Relaxed structures from a DFT study of these cases:
- a 2-atom Ni cluster on monolayer WS2
- a single Ni adatom on monolayer WS2
- a 3-atom Ni cluster on monolayer WS2
- a 4-atom Ni cluster on monolayer WS2
- a 5-atom Ni cluster on monolayer WS2
- a 6-atom Ni cluster on monolayer WS2

They can include metastable forms and reference structures, such as a clean host or a free molecule. Learned potentials proposed many of the starting structures, and made any amorphous part.

A slab (Ni5S32W16), relaxed in rev-vdW-DF2:
53
Lattice="12.6932 0 0 6.3466 10.9926 0 0 0 21.6218" pbc="T T F"
S 1.607 0.928 1.979
S 4.76 0.922 1.991
S 7.913 0.928 1.979
S 11.107 0.915 1.985
S 3.179 3.671 1.996
S 6.341 3.671 1.996
S 9.505 3.67 1.984
S 12.708 3.67 1.984
S 4.76 6.407 2
S 7.931 6.399 1.98
S 11.107 6.409 1.98
S 14.283 6.399 1.98
S 6.347 9.146 1.986
S 15.866 9.146 1.986
S 9.527 9.168 1.972
S 12.686 9.168 1.972
W 11.107 2.781 3.53
W 7.958 8.23 3.55
W 14.255 8.23 3.55
W 6.388 10.989 3.53
W 15.825 10.989 3.53
W 3.176 -0.001 3.566
W 6.343 -0.001 3.566
W 1.595 2.75 3.572
W 4.76 2.75 3.573
W 7.925 2.75 3.572
W 6.348 5.5 3.578
W 9.521 5.5 3.563
W 12.692 5.5 3.563
W 15.865 5.5 3.578
W 4.76 8.227 3.555
W 11.107 8.245 3.553
S 4.76 0.912 5.144
S 11.107 0.912 5.07
S 7.944 6.415 5.143
S 11.107 6.417 5.134
S 14.269 6.415 5.142
S 9.531 9.155 5.134
S 12.682 9.155 5.134
S 1.635 0.943 5.192
S 7.885 0.943 5.192
S 3.179 3.667 5.151
S 6.341 3.667 5.151
S 9.479 3.69 5.179
S 12.734 3.69 5.179
S 4.76 6.37 5.212
S 6.42 9.129 5.164
S 15.793 9.129 5.164
Ni 9.59 0.011 6.22
Ni 12.623 0.011 6.219
Ni 11.107 2.667 6.172
Ni 17.453 8.322 6.217
Ni 17.453 10.118 7.738

A slab (Ni6S32W16), relaxed in r2SCAN+rVV10:
54
Lattice="12.6804 0 0 6.3402 10.9816 0 0 0 21.6" pbc="T T F"
S 1.603 0.912 1.994
S 4.757 0.908 2.016
S 7.915 0.905 2.002
S 11.08 0.918 1.989
S 3.166 3.642 1.986
S 6.343 3.636 1.989
S 9.514 3.662 1.985
S 12.675 3.67 1.99
S 4.751 6.396 1.963
S 7.953 6.406 1.979
S 11.103 6.417 2.004
S 14.242 6.421 1.992
S 6.356 9.164 1.975
S 9.532 9.164 2.008
S 12.672 9.158 2.017
S 15.814 9.167 1.983
W 12.68 0.026 3.521
W 4.754 2.738 3.542
W 6.362 5.48 3.507
W 15.822 5.484 3.508
W 7.951 8.231 3.526
W 17.409 8.254 3.494
W 3.175 0 3.587
W 6.339 0.002 3.585
W 7.942 2.733 3.559
W 11.095 2.75 3.552
W 14.243 2.739 3.555
W 9.528 5.485 3.561
W 12.677 5.492 3.569
W 11.097 8.236 3.584
W 14.257 8.239 3.574
W 15.841 10.98 3.567
S 7.929 0.919 5.134
S 9.524 3.656 5.118
S 12.67 3.657 5.121
S 4.752 6.412 5.058
S 11.1 6.401 5.135
S 6.33 9.154 5.091
S 12.681 9.151 5.145
S 1.614 0.938 5.166
S 4.761 0.897 5.197
S 11.057 0.941 5.157
S 3.099 3.639 5.152
S 6.408 3.651 5.166
S 7.974 6.366 5.173
S 14.245 6.419 5.17
S 9.527 9.162 5.185
S 15.833 9.16 5.161
Ni 4.752 2.847 6.138
Ni 3.271 5.479 6.149
Ni 6.335 10.931 6.125
Ni 6.273 5.532 6.167
Ni 4.836 8.175 6.16
Ni 7.829 8.219 6.158

A slab (Ni6S32W16), relaxed in r2SCAN+rVV10:
54
Lattice="12.6804 0 0 6.3402 10.9816 0 0 0 21.6" pbc="T T F"
S 1.602 0.923 1.991
S 4.758 0.91 2.004
S 7.92 0.918 2.014
S 11.08 0.923 1.994
S 3.169 3.645 1.989
S 6.343 3.636 2.003
S 9.51 3.647 1.997
S 12.679 3.662 1.994
S 4.749 6.393 1.971
S 7.941 6.397 1.975
S 11.109 6.415 1.987
S 14.25 6.415 1.993
S 6.351 9.165 1.973
S 9.533 9.162 1.992
S 12.678 9.158 2.003
S 15.819 9.173 1.984
W 12.682 0.03 3.519
W 6.356 5.479 3.517
W 9.529 5.488 3.545
W 15.827 5.476 3.518
W 7.952 8.232 3.515
W 17.409 8.251 3.498
W 9.509 0.001 3.574
W 4.747 2.731 3.571
W 7.929 2.743 3.553
W 11.104 2.743 3.565
W 14.257 2.75 3.558
W 12.676 5.487 3.562
W 11.099 8.235 3.567
W 14.259 8.243 3.567
W 9.515 10.979 3.572
W 12.672 10.98 3.575
S 4.757 0.909 5.136
S 12.686 3.66 5.126
S 4.751 6.416 5.089
S 7.987 6.368 5.149
S 11.099 6.407 5.12
S 12.675 9.149 5.132
S 6.336 9.156 5.079
S 1.619 0.937 5.16
S 7.92 0.869 5.181
S 11.06 0.94 5.17
S 3.159 3.62 5.158
S 6.271 3.659 5.204
S 9.569 3.694 5.16
S 14.228 6.426 5.157
S 9.528 9.16 5.17
S 15.838 9.156 5.16
Ni 7.923 2.778 6.105
Ni 3.219 5.516 6.121
Ni 6.341 10.925 6.125
Ni 6.314 5.577 6.17
Ni 4.856 8.189 6.171
Ni 7.82 8.206 6.152

A slab (Ni6S32W16, net moment 2 μB), relaxed in r2SCAN+rVV10:
54
Lattice="12.6804 0 0 6.3402 10.9816 0 0 0 21.6" pbc="T T F"
S 1.609 0.918 1.982
S 4.767 0.915 2.02
S 7.926 0.916 2.03
S 11.068 0.921 1.991
S 3.179 3.642 1.978
S 6.347 3.65 2.015
S 9.502 3.652 1.995
S 12.675 3.657 1.982
S 4.755 6.391 1.974
S 7.928 6.401 1.99
S 11.098 6.421 1.986
S 14.249 6.423 1.975
S 6.343 9.155 1.98
S 9.528 9.16 2.007
S 12.68 9.158 2.021
S 15.832 9.166 2.004
W 12.68 0.041 3.506
W 14.266 2.749 3.544
W 6.341 5.481 3.539
W 9.53 5.482 3.545
W 12.678 5.491 3.542
W 15.817 5.477 3.522
W 7.947 8.234 3.538
W 17.407 8.225 3.522
W 3.176 0.001 3.577
W 6.342 0 3.59
W 4.754 2.748 3.577
W 7.93 2.748 3.588
W 11.095 2.75 3.556
W 11.098 8.234 3.578
W 14.263 8.232 3.574
W 15.849 10.979 3.59
S 6.325 9.16 5.038
S 4.756 0.922 5.143
S 3.154 3.67 5.111
S 9.527 3.668 5.13
S 12.685 3.664 5.107
S 4.679 6.362 5.099
S 7.989 6.383 5.145
S 11.108 6.392 5.119
S 14.254 6.388 5.111
S 12.684 9.143 5.144
S 1.62 0.949 5.151
S 7.926 0.918 5.152
S 11.076 0.945 5.167
S 6.338 3.646 5.194
S 15.849 9.14 5.182
S 9.525 9.162 5.185
Ni 6.361 10.927 6.149
Ni 6.31 5.618 6.19
Ni 4.995 8.083 6.338
Ni 7.761 8.23 6.285
Ni 6.208 9.345 7.884
Ni 6.501 7.138 8.003

A slab (Ni6S32W16, net moment 2 μB), relaxed in r2SCAN+rVV10:
54
Lattice="12.6804 0 0 6.3402 10.9816 0 0 0 21.6" pbc="T T F"
S 1.594 0.923 1.995
S 4.756 0.916 2
S 7.927 0.916 2.001
S 11.086 0.924 1.996
S 3.171 3.663 1.994
S 6.341 3.662 2.002
S 9.51 3.66 1.996
S 12.678 3.663 1.994
S 4.754 6.398 1.998
S 7.928 6.392 1.995
S 11.097 6.402 1.994
S 14.262 6.404 1.992
S 6.342 9.152 1.991
S 9.522 9.155 1.994
S 12.683 9.151 1.993
S 15.843 9.154 1.997
W 12.676 0.032 3.529
W 7.952 8.216 3.528
W 17.413 8.223 3.536
W 3.17 0 3.565
W 9.51 0.002 3.567
W 4.752 2.747 3.561
W 7.926 2.746 3.563
W 11.098 2.754 3.562
W 14.263 2.756 3.558
W 6.342 5.491 3.568
W 9.519 5.488 3.562
W 12.679 5.49 3.56
W 15.837 5.49 3.559
W 11.103 8.229 3.557
W 14.258 8.225 3.558
W 12.68 10.979 3.56
S 4.763 0.919 5.122
S 7.916 0.92 5.123
S 3.167 3.663 5.122
S 6.34 3.65 5.124
S 9.514 3.663 5.127
S 12.682 3.665 5.124
S 11.1 6.405 5.124
S 14.259 6.403 5.125
S 12.681 9.147 5.122
S 6.348 9.154 5.051
S 1.62 0.947 5.163
S 11.051 0.952 5.178
S 7.936 6.35 5.177
S 4.746 6.359 5.163
S 9.557 9.165 5.163
S 15.803 9.168 5.162
Ni 7.897 8.243 6.192
Ni 4.8 8.266 6.222
Ni 6.331 10.949 6.194
Ni 7.457 9.798 7.912
Ni 6.291 7.829 7.97
Ni 17.847 9.77 7.978

A slab (Ni6S32W16), relaxed in r2SCAN+rVV10:
54
Lattice="12.6804 0 0 6.3402 10.9816 0 0 0 21.6" pbc="T T F"
S 1.587 0.899 1.987
S 4.76 0.875 1.979
S 7.924 0.886 1.99
S 11.09 0.905 1.987
S 3.151 3.667 1.973
S 6.352 3.662 1.962
S 9.53 3.666 1.987
S 12.674 3.678 1.993
S 4.744 6.428 1.977
S 7.945 6.421 1.988
S 11.103 6.412 2.017
S 14.242 6.419 2.008
S 9.523 9.147 2.001
S 12.679 9.141 2.017
S 6.339 9.155 1.984
S 15.836 9.153 2.002
W 4.753 2.713 3.493
W 7.944 2.723 3.508
W 14.242 2.731 3.52
W 6.339 5.516 3.508
W 9.517 5.495 3.542
W 15.842 5.516 3.525
W 11.112 2.729 3.555
W 12.678 5.494 3.589
W 11.092 8.237 3.586
W 14.265 8.239 3.585
W 7.928 8.256 3.56
W 17.432 8.254 3.557
W 9.515 10.975 3.565
W 12.681 10.974 3.574
W 15.851 10.979 3.569
W 19.014 10.979 3.553
S 11.103 0.908 5.124
S 3.174 3.65 5.09
S 6.337 3.654 5.061
S 6.336 9.164 5.119
S 9.505 9.155 5.136
S 12.68 9.153 5.146
S 15.856 9.158 5.136
S 1.582 0.868 5.157
S 4.755 0.894 5.161
S 7.925 0.889 5.172
S 9.566 3.609 5.156
S 12.646 3.672 5.169
S 11.11 6.422 5.198
S 14.249 6.417 5.187
S 4.766 6.469 5.173
S 7.901 6.47 5.17
Ni 1.637 2.768 6.122
Ni 7.885 2.831 6.144
Ni 9.429 5.439 6.134
Ni 4.767 2.842 6.155
Ni 3.233 5.414 6.154
Ni 6.334 5.412 6.162

A slab (Ni6S32W16, net moment 4 μB), relaxed in r2SCAN+rVV10:
54
Lattice="12.6804 0 0 6.3402 10.9816 0 0 0 21.6" pbc="T T F"
S 1.587 0.914 1.993
S 4.771 0.926 1.977
S 7.927 0.917 1.983
S 11.098 0.904 2.005
S 3.172 3.668 2.011
S 6.33 3.668 2.001
S 9.494 3.67 1.97
S 12.691 3.664 2.005
S 4.749 6.41 2.019
S 7.913 6.411 2.001
S 11.095 6.403 1.983
S 14.278 6.406 2.004
S 6.335 9.146 2.011
S 9.508 9.132 1.977
S 12.69 9.146 1.99
S 15.856 9.14 2.004
W 6.345 0.001 3.547
W 1.597 2.744 3.546
W 7.924 2.749 3.549
W 11.068 2.761 3.533
W 9.507 5.49 3.549
W 11.097 8.231 3.547
W 6.347 10.972 3.546
W 9.541 10.964 3.53
W 4.755 2.74 3.568
W 6.337 5.492 3.573
W 12.679 5.51 3.559
W 15.846 5.492 3.584
W 7.93 8.239 3.567
W 14.268 8.234 3.567
W 17.432 8.239 3.584
W 15.833 10.973 3.559
S 1.671 0.865 5.128
S 4.766 0.902 5.113
S 7.918 0.917 5.117
S 11.031 0.951 5.145
S 6.346 3.655 5.125
S 9.502 3.666 5.113
S 12.617 3.699 5.145
S 4.756 6.405 5.144
S 7.933 6.404 5.125
S 11.09 6.411 5.117
S 14.257 6.41 5.137
S 9.527 9.149 5.113
S 12.677 9.153 5.114
S 15.842 9.157 5.137
S 3.197 3.667 5.188
S 6.348 9.124 5.188
Ni 12.721 0.073 6.174
Ni 14.222 2.675 6.173
Ni 10.991 1.487 7.254
Ni 12.131 3.465 7.254
Ni 13.162 1.551 8.06
Ni 11.443 2.545 9.181

A slab (Ni6S32W16, net moment 2 μB), relaxed in r2SCAN+rVV10:
54
Lattice="12.6804 0 0 6.3402 10.9816 0 0 0 21.6" pbc="T T F"
S 1.601 0.934 1.981
S 4.742 0.932 1.977
S 7.91 0.923 1.971
S 11.099 0.916 1.978
S 3.176 3.671 2.02
S 6.331 3.673 2.015
S 9.508 3.664 1.989
S 12.697 3.672 2.005
S 4.757 6.405 2.03
S 7.912 6.404 1.995
S 11.109 6.403 1.985
S 14.272 6.402 2.019
S 6.335 9.124 1.991
S 9.506 9.147 1.981
S 12.685 9.126 1.973
S 15.852 9.126 2
W 7.917 2.751 3.538
W 11.107 2.766 3.536
W 9.514 5.512 3.545
W 11.095 8.234 3.545
W 6.376 10.963 3.505
W 9.514 10.979 3.544
W 12.651 10.958 3.521
W 15.825 10.961 3.518
W 1.589 2.75 3.577
W 4.758 2.743 3.578
W 3.172 5.494 3.591
W 6.348 5.493 3.59
W 12.68 5.494 3.577
W 7.931 8.233 3.557
W 14.262 8.237 3.573
W 17.432 8.239 3.588
S 11.091 0.896 5.038
S 4.754 0.895 5.113
S 7.848 0.87 5.098
S 3.176 3.659 5.145
S 9.524 3.725 5.147
S 7.943 6.415 5.131
S 11.09 6.421 5.122
S 14.259 6.414 5.145
S 9.515 9.153 5.11
S 12.661 9.15 5.113
S 1.632 0.929 5.154
S 6.325 3.665 5.198
S 12.7 3.671 5.189
S 4.758 6.408 5.152
S 6.356 9.121 5.165
S 15.839 9.157 5.184
Ni 12.64 0.048 6.143
Ni 8.019 2.653 6.184
Ni 9.492 0.29 6.34
Ni 11.03 2.618 6.269
Ni 11.195 0.708 7.875
Ni 9.45 2.088 7.985

A slab (Ni6S32W16), relaxed in PBEsol:
54
Lattice="12.5852 0 0 6.2926 10.8991 0 0 0 21.4378" pbc="T T F"
S 4.726 0.868 1.946
S 3.128 3.641 1.949
S 6.306 3.636 1.938
S 4.707 6.38 1.949
S 6.292 9.085 1.949
S 1.576 0.894 1.954
S 7.862 0.88 1.958
S 11.007 0.9 1.952
S 9.459 3.639 1.96
S 12.579 3.652 1.962
S 7.887 6.372 1.961
S 11.018 6.363 1.988
S 14.135 6.369 1.978
S 9.453 9.076 1.967
S 12.582 9.072 1.985
S 15.716 9.083 1.968
W 4.718 2.689 3.471
W 7.886 2.701 3.487
W 11.03 2.707 3.529
W 14.133 2.71 3.497
W 6.291 5.477 3.488
W 9.446 5.453 3.523
W 15.722 5.477 3.504
W 7.868 8.196 3.533
W 17.301 8.194 3.529
W 9.444 10.892 3.535
W 12.585 10.891 3.547
W 15.731 10.898 3.538
W 18.872 10.897 3.521
W 12.582 5.453 3.564
W 11.009 8.174 3.56
W 14.158 8.176 3.557
S 6.29 3.626 5.031
S 1.571 0.853 5.131
S 4.717 0.88 5.139
S 7.866 0.875 5.149
S 11.02 0.897 5.098
S 3.15 3.622 5.058
S 9.501 3.576 5.13
S 12.547 3.648 5.147
S 4.729 6.431 5.148
S 7.841 6.431 5.145
S 6.288 9.098 5.095
S 9.434 9.088 5.112
S 12.586 9.083 5.124
S 15.736 9.091 5.111
S 11.029 6.377 5.177
S 14.137 6.371 5.166
Ni 1.619 2.74 6.103
Ni 4.731 2.812 6.138
Ni 7.829 2.803 6.127
Ni 3.207 5.378 6.136
Ni 6.286 5.376 6.145
Ni 9.358 5.397 6.117

A slab (Ni6S32W16), relaxed in rev-vdW-DF2:
54
Lattice="12.6932 0 0 6.3466 10.9926 0 0 0 21.6218" pbc="T T F"
S 1.589 0.903 1.978
S 4.764 0.878 1.969
S 7.932 0.889 1.98
S 11.101 0.907 1.973
S 3.155 3.671 1.974
S 6.359 3.666 1.964
S 9.537 3.671 1.983
S 12.688 3.681 1.984
S 4.749 6.433 1.972
S 7.953 6.425 1.984
S 11.112 6.417 2.008
S 14.258 6.424 1.998
S 12.692 9.15 2.003
S 6.346 9.164 1.97
S 9.532 9.156 1.987
S 15.852 9.163 1.988
W 4.759 2.713 3.504
W 7.954 2.724 3.52
W 14.255 2.733 3.531
W 6.345 5.524 3.52
W 15.857 5.524 3.536
W 11.124 2.73 3.557
W 9.528 5.501 3.554
W 12.691 5.499 3.591
W 11.104 8.246 3.585
W 14.279 8.248 3.585
W 7.935 8.267 3.561
W 17.45 8.264 3.558
W 9.524 10.985 3.566
W 12.693 10.984 3.574
W 15.867 10.99 3.569
W 19.033 10.989 3.552
S 11.115 0.907 5.137
S 3.179 3.654 5.106
S 6.344 3.658 5.08
S 6.342 9.175 5.133
S 9.516 9.164 5.15
S 15.872 9.167 5.149
S 1.583 0.861 5.171
S 4.76 0.886 5.176
S 7.933 0.88 5.186
S 9.58 3.609 5.172
S 12.653 3.678 5.184
S 11.128 6.434 5.213
S 14.257 6.428 5.201
S 4.769 6.484 5.189
S 7.911 6.483 5.186
S 12.693 9.162 5.16
Ni 1.635 2.766 6.165
Ni 4.772 2.835 6.206
Ni 7.894 2.825 6.192
Ni 3.232 5.425 6.199
Ni 6.34 5.423 6.211
Ni 9.443 5.446 6.178

A slab (Ni6S32W16, net moment 2 μB), relaxed in PBEsol:
54
Lattice="12.5852 0 0 6.2926 10.8991 0 0 0 21.4378" pbc="T T F"
S 9.421 3.643 1.938
S 1.575 0.907 1.986
S 4.724 0.916 1.961
S 7.859 0.911 1.951
S 11.017 0.892 1.968
S 3.151 3.635 1.979
S 6.283 3.639 1.97
S 12.602 3.637 1.968
S 4.719 6.358 1.976
S 7.856 6.363 1.97
S 11.006 6.362 1.951
S 14.171 6.361 1.96
S 6.294 9.078 1.979
S 9.434 9.074 1.961
S 12.586 9.082 1.961
S 15.735 9.07 1.96
W 6.295 0.002 3.527
W 1.586 2.734 3.528
W 4.721 2.722 3.546
W 7.867 2.728 3.523
W 10.988 2.739 3.497
W 9.437 5.447 3.523
W 6.291 5.45 3.544
W 12.583 5.47 3.521
W 15.73 5.453 3.545
W 7.869 8.174 3.546
W 11.011 8.171 3.527
W 14.16 8.173 3.531
W 17.301 8.174 3.545
W 6.291 10.883 3.528
W 9.463 10.885 3.533
W 15.712 10.89 3.521
S 1.646 0.866 5.141
S 4.733 0.901 5.104
S 7.865 0.911 5.094
S 10.94 0.944 5.106
S 6.305 3.629 5.103
S 9.442 3.631 5.097
S 12.518 3.678 5.107
S 7.875 6.349 5.103
S 4.718 6.359 5.112
S 11.009 6.357 5.094
S 14.151 6.362 5.102
S 9.452 9.074 5.104
S 12.586 9.082 5.092
S 15.724 9.087 5.102
S 3.19 3.659 5.162
S 6.292 9.031 5.162
Ni 0.024 0.029 6.152
Ni 1.56 2.69 6.152
Ni 10.9 1.459 7.158
Ni 12.053 3.455 7.158
Ni 13.112 1.512 7.925
Ni 11.479 2.455 9.101

A slab (Ni6S32W16, net moment 2 μB), relaxed in rev-vdW-DF2:
54
Lattice="12.6932 0 0 6.3466 10.9926 0 0 0 21.6218" pbc="T T F"
S 1.585 0.917 2.011
S 4.765 0.923 1.98
S 7.928 0.919 1.972
S 11.112 0.902 1.994
S 3.176 3.666 2.001
S 6.339 3.67 1.99
S 9.505 3.673 1.961
S 12.708 3.667 1.994
S 4.758 6.413 1.997
S 7.925 6.416 1.99
S 11.101 6.416 1.972
S 14.292 6.416 1.983
S 15.87 9.149 1.983
S 6.346 9.157 2.001
S 9.516 9.153 1.98
S 12.696 9.159 1.981
W 11.081 2.763 3.532
W 6.349 0.002 3.555
W 4.763 2.745 3.573
W 1.601 2.758 3.563
W 7.934 2.751 3.553
W 6.345 5.497 3.572
W 9.518 5.494 3.554
W 12.691 5.518 3.552
W 15.865 5.5 3.575
W 7.938 8.243 3.573
W 11.106 8.242 3.555
W 14.282 8.243 3.563
W 17.449 8.244 3.575
W 6.345 10.975 3.563
W 9.544 10.979 3.561
W 15.846 10.984 3.552
S 4.774 0.909 5.141
S 7.929 0.918 5.132
S 11.035 0.95 5.147
S 6.358 3.661 5.141
S 9.518 3.665 5.136
S 12.628 3.709 5.147
S 7.942 6.404 5.141
S 11.103 6.415 5.133
S 14.272 6.417 5.142
S 9.533 9.152 5.141
S 12.692 9.161 5.131
S 15.859 9.165 5.142
S 1.661 0.873 5.182
S 3.225 3.692 5.2
S 4.759 6.413 5.151
S 6.349 9.102 5.2
Ni 0.031 0.018 6.223
Ni 1.587 2.712 6.223
Ni 10.992 1.464 7.233
Ni 12.161 3.489 7.233
Ni 13.233 1.521 8.011
Ni 11.578 2.476 9.198
